Relaxed structures from a DFT study of the aqueous oxidation of the Si-C bond of SiF3-CH3 (a cluster model of a low-k organosilicate) by peracetic acid; 3 further explicit waters, multistep oxidation

They can include metastable forms and fragments. Learned potentials proposed many of the starting structures.

The reactants' complex (3 C, 3 F, 13 H, 6 O and 1 Si atoms, singlet), relaxed in B3LYP-D4 in a continuum of water:
26
pbc="F F F"
F -1.294 -2.569 -1.425
Si -1.038 -2.032 0.059
F -2.303 -2.556 0.893
F -1.241 -0.449 0.006
C 0.523 -2.584 0.804
O 1.81 1.3 -0.284
O 1.549 0.712 0.992
C 0.535 1.308 1.654
C 0.33 0.664 2.992
O -0.111 2.234 1.207
O -0.795 2.902 -1.446
O 1.055 -0.569 -1.928
O -0.977 0.748 -3.118
H 0.599 -2.194 1.83
H 0.542 -3.685 0.841
H 1.38 -2.227 0.219
H 1.535 0.552 -0.917
H -0.654 0.17 2.983
H 1.11 -0.072 3.219
H 0.309 1.452 3.759
H -0.473 2.643 -0.555
H -1.629 3.369 -1.283
H -0.987 1.531 -2.51
H 0.316 -0.148 -2.442
H 1.732 -0.802 -2.581
H -1.823 0.301 -2.969

The products' complex (3 C, 3 F, 13 H, 6 O and 1 Si atoms, singlet), relaxed in B3LYP-D4 in a continuum of water:
26
pbc="F F F"
F -2.699 -2.378 1.455
Si -1.695 -2.256 0.171
F -1.246 -0.693 0.71
F -2.142 -3.813 -0.327
C -0.426 1.396 -2.139
O -0.199 -0.009 -2.312
O 0.03 1.341 1.766
C 1.315 1.608 1.636
C 1.765 2.799 2.422
O 2.075 0.931 0.942
O 1.529 -0.957 -0.727
O -0.082 -2.708 0.337
O -2.225 -1.559 -1.253
H 0.48 1.921 -2.469
H -0.621 1.637 -1.082
H -1.278 1.723 -2.754
H -0.264 0.532 1.273
H 1.697 2.559 3.495
H 2.799 3.059 2.167
H 1.093 3.649 2.231
H 1.71 -0.233 -0.034
H 0.991 -1.683 -0.265
H 0.875 -0.541 -1.428
H -1 -0.511 -2.021
H -2.595 -2.186 -1.893
H 0.11 -3.628 0.1

An intermediate (3 C, 3 F, 13 H, 6 O and 1 Si atoms, singlet), relaxed in B3LYP-D4 in a continuum of water:
26
pbc="F F F"
F 2.464 0.281 1.045
Si 1.722 -1.186 1.074
F 1.182 -1.577 2.574
F 3.212 -1.936 1.393
C 1.393 -2.221 -0.441
O 0.123 -0.333 0.73
O -0.173 0.718 1.665
C -0.233 1.928 1.091
C -0.585 2.982 2.097
O -0.041 2.132 -0.094
O 0.418 0.667 -2.34
O -1.602 -0.781 -2.612
O -2.199 -1.264 -0.231
H 0.375 -2.136 -0.842
H 2.099 -1.906 -1.229
H 1.605 -3.279 -0.221
H -1.927 -0.983 -1.626
H 0.142 3.803 2.012
H -0.598 2.589 3.121
H -1.58 3.38 1.841
H 1.212 0.112 -2.281
H 0.323 1.098 -1.453
H -2.921 -0.71 0.104
H -0.742 -0.165 -2.527
H -2.297 -0.273 -3.067
H -1.372 -0.939 0.218

An intermediate (3 C, 3 F, 13 H, 6 O and 1 Si atoms, singlet), relaxed in B3LYP-D4 in a continuum of water:
26
pbc="F F F"
F -1.595 0.897 2.222
Si -1.052 1.091 0.623
F -2.015 2.449 0.437
F -0.824 1.056 -1.101
C 0.626 1.829 1.061
O -0.329 -0.65 0.692
O -1.225 -1.689 0.269
C -2.432 -1.214 0.04
C -3.448 -2.219 -0.358
O -2.644 -0.001 0.167
O 1.373 0.44 -2.487
O 1.911 -1.098 -0.528
O 3.76 -0.123 0.98
H 1.227 2.073 0.172
H 0.479 2.757 1.637
H 1.218 1.149 1.693
H 1.971 1.198 -2.58
H -3.009 -3.221 -0.429
H -3.877 -1.916 -1.325
H -4.253 -2.208 0.392
H 1.804 -0.492 -1.356
H 0.557 0.796 -2.063
H 1.041 -0.975 -0.015
H 2.661 -0.711 0.051
H 4.602 0.029 0.522
H 3.476 0.754 1.287

A reactant or product on its own (1 C, 3 F, 3 H, 1 O and 1 Si atoms, singlet), relaxed in B3LYP-D4 in a continuum of water:
9
pbc="F F F"
C 1.176 0.559 0.623
O -0.101 -0.108 0.679
Si -1.1 -0.531 -0.478
F -0.468 -1.553 -1.516
F -2.362 -1.233 0.169
F -1.628 0.694 -1.339
H 1.55 0.63 1.651
H 1.879 -0.023 0.01
H 1.054 1.567 0.201
